Relaxed point defects in MgWN2 (P63/mmc)

Each is one defect in a periodic cell, named by the atoms that it adds and removes. Nearby atoms may have rearranged, and its site needn't be the most stable one. Unless it was free, the lattice is the bulk crystal's, which may come from another functional.

Li in place of one Mg atom (LiMg45N92W46, charge -1), relaxed in r2SCAN:
184
Lattice="10.1828 7.5588 0 -1.4547 7.5588 10.5659 7.2735 -2.5196 10.5659" pbc="T T T"
N 2.908 1.679 1.341
N 4.366 4.199 1.339
N 8.72 6.714 1.364
W 1.449 0.835 2.638
W 2.909 3.357 2.641
W 5.82 3.36 2.642
W 7.274 5.879 2.649
W 10.183 5.885 2.639
W 8.734 8.394 2.638
N 2.91 1.68 3.942
N 5.82 1.68 3.942
N 1.458 4.202 3.945
N 4.365 4.2 3.943
N 7.274 4.196 3.947
N 5.815 6.721 3.947
N 8.729 6.72 3.948
N 11.638 6.719 3.948
N 10.183 9.239 3.947
Mg 2.909 0.001 5.282
Mg 1.457 2.519 5.281
Mg 4.365 2.52 5.281
Mg 7.274 2.519 5.284
Mg 2.91 5.04 5.284
Mg 5.82 5.04 5.283
Mg 8.73 5.04 5.282
Mg 11.636 5.039 5.282
Mg 4.364 7.559 5.283
Mg 7.274 7.56 5.282
Mg 10.183 7.559 5.282
Mg 8.728 10.077 5.282
N 4.364 0.845 6.62
N 7.273 0.841 6.623
N 2.911 3.36 6.623
N 5.819 3.361 6.623
N 8.728 3.361 6.624
N 1.455 5.879 6.623
N 4.365 5.879 6.623
N 7.274 5.88 6.625
N 10.182 5.88 6.626
N 13.088 5.878 6.62
N 5.819 8.398 6.624
N 8.728 8.397 6.625
N 11.637 8.399 6.625
N 10.186 10.915 6.619
W 2.91 1.681 7.925
W 5.819 1.68 7.925
W 8.728 1.679 7.924
W 1.453 4.202 7.924
W 4.364 4.201 7.926
W 7.273 4.2 7.926
W 10.183 4.2 7.926
W 13.093 4.202 7.925
W 2.907 6.721 7.924
W 5.817 6.721 7.926
W 8.728 6.72 7.926
W 11.639 6.72 7.925
W 14.547 6.72 7.918
W 4.362 9.24 7.924
W 7.273 9.242 7.925
W 10.182 9.242 7.925
W 8.728 11.76 7.917
N 4.368 0.839 9.224
N 7.274 0.838 9.225
N 10.179 0.837 9.224
N 2.911 3.361 9.227
N 5.82 3.36 9.227
N 8.727 3.359 9.228
N 11.637 3.358 9.227
N 1.453 5.88 9.225
N 4.363 5.879 9.227
N 7.273 5.879 9.228
N 10.184 5.879 9.228
N 13.096 5.878 9.225
N 15.994 5.884 9.203
N 2.905 8.398 9.224
N 5.817 8.4 9.227
N 8.728 8.4 9.227
N 11.639 8.4 9.227
N 7.274 10.923 9.224
N 10.183 10.923 9.224
N 8.728 13.428 9.201
Li 7.272 -2.505 10.568
Mg 5.842 -0.042 10.566
Mg 8.704 -0.041 10.566
Mg 4.367 2.512 10.566
Mg 7.273 2.509 10.568
Mg 10.18 2.511 10.566
Mg 13.1 2.523 10.568
Mg 2.9 5.043 10.568
Mg 5.816 5.038 10.566
Mg 8.73 5.037 10.566
Mg 11.648 5.038 10.566
Mg 14.596 5.039 10.566
Mg 1.404 7.559 10.566
Mg 4.353 7.561 10.566
Mg 7.272 7.561 10.566
Mg 10.185 7.561 10.565
Mg 13.101 7.555 10.564
Mg 2.901 10.074 10.564
Mg 5.822 10.088 10.566
Mg 8.728 10.09 10.564
Mg 11.634 10.087 10.566
Mg 7.299 12.642 10.566
Mg 10.158 12.642 10.566
N 7.273 -0.831 11.928
N 5.818 1.675 11.907
N 8.728 1.676 11.907
N 4.363 4.198 11.905
N 7.273 4.198 11.904
N 10.184 4.198 11.904
N 13.096 4.201 11.908
N 0.009 6.714 11.93
N 2.905 6.72 11.907
N 5.817 6.719 11.904
N 8.728 6.719 11.904
N 11.638 6.719 11.904
N 14.548 6.718 11.907
N 4.364 9.241 11.904
N 7.274 9.24 11.904
N 10.181 9.239 11.904
N 13.09 9.238 11.905
N 5.822 11.761 11.908
N 8.728 11.761 11.907
N 11.633 11.76 11.907
W 7.273 0.838 13.214
W 5.82 3.356 13.207
W 8.728 3.357 13.207
W 11.64 3.358 13.207
W 1.455 5.878 13.215
W 4.362 5.878 13.207
W 7.274 5.879 13.205
W 10.184 5.878 13.206
W 13.094 5.877 13.207
W 2.909 8.397 13.207
W 5.819 8.398 13.205
W 8.728 8.398 13.206
W 11.638 8.398 13.206
W 14.548 8.396 13.207
W 7.274 10.919 13.207
W 10.183 10.919 13.207
W 13.092 10.918 13.207
N 5.815 1.683 14.512
N 4.365 4.199 14.507
N 7.273 4.201 14.507
N 10.183 4.2 14.508
N 2.914 6.72 14.512
N 5.819 6.719 14.506
N 8.728 6.718 14.507
N 11.636 6.72 14.508
N 14.547 6.719 14.509
N 7.273 9.237 14.508
N 10.182 9.237 14.508
N 13.091 9.238 14.508
N 8.728 11.758 14.509
N 11.638 11.754 14.512
Mg 7.274 2.521 15.849
Mg 5.818 5.039 15.849
Mg 8.727 5.038 15.85
Mg 10.182 7.559 15.849
Mg 13.091 7.558 15.848
Mg 8.727 10.08 15.848
Mg 13.092 12.597 15.85
Mg 4.366 7.559 15.85
Mg 7.272 7.558 15.85
Mg 11.637 10.078 15.85
Mg 14.545 10.079 15.85
N 5.818 3.359 17.184
N 4.364 5.879 17.184
N 7.273 5.879 17.184
N 10.186 5.877 17.185
N 8.727 8.403 17.185
N 11.637 8.399 17.189
N 14.543 8.396 17.186
N 10.181 10.919 17.19
N 13.091 10.918 17.189
W 7.267 4.203 18.494
W 5.819 6.714 18.493
W 8.727 6.72 18.483
W 10.181 9.238 18.49
W 13.093 9.241 18.49
W 14.552 11.762 18.493
N 7.281 5.884 19.768
N 11.636 8.399 19.792
N 13.094 10.92 19.791
